Relaxed surfaces of ScMn4N5 (R-3m)

Miller indices refer to the conventional cell with roughly a = 3.0 Å, c = 36.6 Å. A slab's termination, or an adsorbate's site, needn't be the most stable one. Unless it was free, the lattice is the bulk crystal's, which may come from another functional.

A (1 0 -1 10) slab (24 Mn, 30 N and 6 Sc atoms), relaxed in r2SCAN:
60
Lattice="3.042 0 0 0 15.0576 0 0 0 25.5493" pbc="T T F"
Sc 1.521 4.574 7.375
N 0 6.192 7.351
N 0 2.976 7.484
Mn 1.521 7.676 7.456
Mn 1.521 1.563 7.617
N 0 9.177 7.582
Mn 1.521 10.69 7.605
N 0 12.179 7.614
Mn 1.521 13.659 7.648
N 0 0.123 7.664
N 1.521 4.57 9.506
Sc 0 6.133 9.541
Mn 0 3.101 9.604
N 1.521 7.715 9.594
Mn 0 9.174 9.597
Mn 0 12.192 9.642
Mn 0 0.125 9.681
N 1.521 1.624 9.712
N 1.521 10.676 9.687
N 1.521 13.686 9.713
N 0 9.247 11.644
N 0 0.156 11.743
Mn 1.521 1.645 11.748
N 0 3.123 11.701
Mn 1.521 4.618 11.733
Sc 1.521 7.652 11.719
Mn 1.521 10.731 11.705
N 0 12.198 11.694
Mn 1.521 13.705 11.737
N 0 6.1 11.775
Mn 0 0.165 13.801
N 1.521 1.654 13.805
Mn 0 3.163 13.812
Mn 0 6.137 13.845
Sc 0 9.216 13.831
N 1.521 10.768 13.775
Mn 0 12.25 13.816
N 1.521 13.745 13.848
N 1.521 4.671 13.856
N 1.521 7.621 13.905
N 0 0.187 15.837
N 0 3.182 15.836
Mn 1.521 1.686 15.868
Mn 1.521 4.676 15.908
N 0 6.193 15.863
Mn 1.521 13.767 15.945
Mn 1.521 7.694 15.953
N 0 9.154 15.955
Sc 1.521 10.735 16.008
N 0 12.298 16.042
Mn 0 0.248 17.932
N 1.521 1.688 17.885
Mn 0 3.209 17.901
N 1.521 4.689 17.936
Mn 0 6.178 17.945
N 1.521 7.693 17.968
Mn 0 9.192 18.093
N 1.521 13.892 18.064
N 1.521 10.676 18.198
Sc 0 12.294 18.174

A (10-17) slab (40 Mn, 50 N and 10 Sc atoms), relaxed in r2SCAN:
100
Lattice="6.0291 0 0 -1.7407 13.5787 0 0 0 26.6664" pbc="T T F"
N 1.436 3.114 7.672
Mn 0.052 4.382 7.91
Mn 2.818 4.413 7.919
N 4.435 5.678 8.051
N 1.411 5.832 8.089
Mn -0.122 7.16 8.16
Mn 2.924 7.159 8.176
N 1.371 8.537 8.261
N 4.392 8.532 8.314
Sc -0.154 10.088 8.495
Sc 2.857 10.092 8.474
N 1.342 11.659 8.742
N 4.364 11.658 8.738
Mn -0.185 13.084 9.023
Mn 2.824 13.085 9.037
N 0.007 0.921 9.449
N 3.065 0.905 9.427
Mn 1.513 2.405 9.443
Mn 4.542 2.357 9.6
N 2.991 3.848 9.837
N -0.104 3.882 9.857
Mn 4.435 5.378 10.1
Mn 1.398 5.434 10.159
N -0.128 6.882 10.4
N 2.911 6.869 10.39
Mn 1.361 8.294 10.489
Mn 4.369 8.289 10.498
N 2.851 9.721 10.602
N -0.162 9.716 10.663
Sc 1.34 11.256 10.912
Sc 4.346 11.254 10.913
N -0.17 12.804 11.213
N 2.847 12.791 11.216
Mn 0.041 0.639 11.41
Mn 3.021 0.648 11.405
N 1.486 2.081 11.579
N 4.498 2.072 11.712
Mn -0.031 3.545 11.891
Mn 2.962 3.562 11.898
N 1.425 5.029 12.18
N 4.443 5.049 12.173
Mn -0.124 6.535 12.447
Mn 2.903 6.534 12.431
N 4.381 8.026 12.649
N 1.372 7.998 12.679
Mn -0.171 9.429 12.891
Mn 2.837 9.427 12.898
N 1.317 10.843 13.134
N 4.322 10.853 13.134
Sc -0.206 12.406 13.34
Sc 2.809 12.419 13.328
N 0.022 0.393 13.534
N 3.028 0.403 13.534
Mn 1.507 1.819 13.769
Mn 4.515 1.817 13.777
N -0.038 3.22 14.019
N 2.972 3.249 13.99
Mn 1.44 4.713 14.237
Mn 4.468 4.711 14.221
N -0.099 6.197 14.495
N 2.918 6.217 14.488
Mn 1.381 7.685 14.77
Mn 4.375 7.701 14.777
N -0.155 9.175 14.957
N 2.858 9.165 15.088
Mn 1.323 10.599 15.264
Mn 4.303 10.608 15.258
N -0.243 12.034 15.452
N 2.773 12.021 15.455
Sc 1.263 13.569 15.756
Sc 4.287 13.571 15.755
N 4.506 1.531 16.004
N 1.493 1.525 16.066
Mn -0.025 2.958 16.17
Mn 2.983 2.952 16.178
N 1.432 4.377 16.277
N 4.472 4.364 16.267
Mn 2.946 5.813 16.509
Mn -0.091 5.869 16.568
N 1.353 7.399 16.831
N 4.447 7.365 16.811
Mn -0.198 8.889 17.068
Mn 2.83 8.842 17.225
N 1.279 10.341 17.241
N 4.336 10.326 17.22
Mn -0.221 11.74 17.631
Mn 2.788 11.741 17.645
N 1.261 13.166 17.926
N 4.269 13.168 17.93
Sc 1.487 1.154 18.193
Sc 4.498 1.159 18.172
N -0.049 2.715 18.353
N 2.973 2.71 18.404
Mn 1.42 4.088 18.491
Mn 4.466 4.087 18.508
N 2.933 5.415 18.578
N -0.091 5.569 18.616
Mn 1.526 6.834 18.749
Mn 4.292 6.866 18.758
N 2.908 8.133 18.996
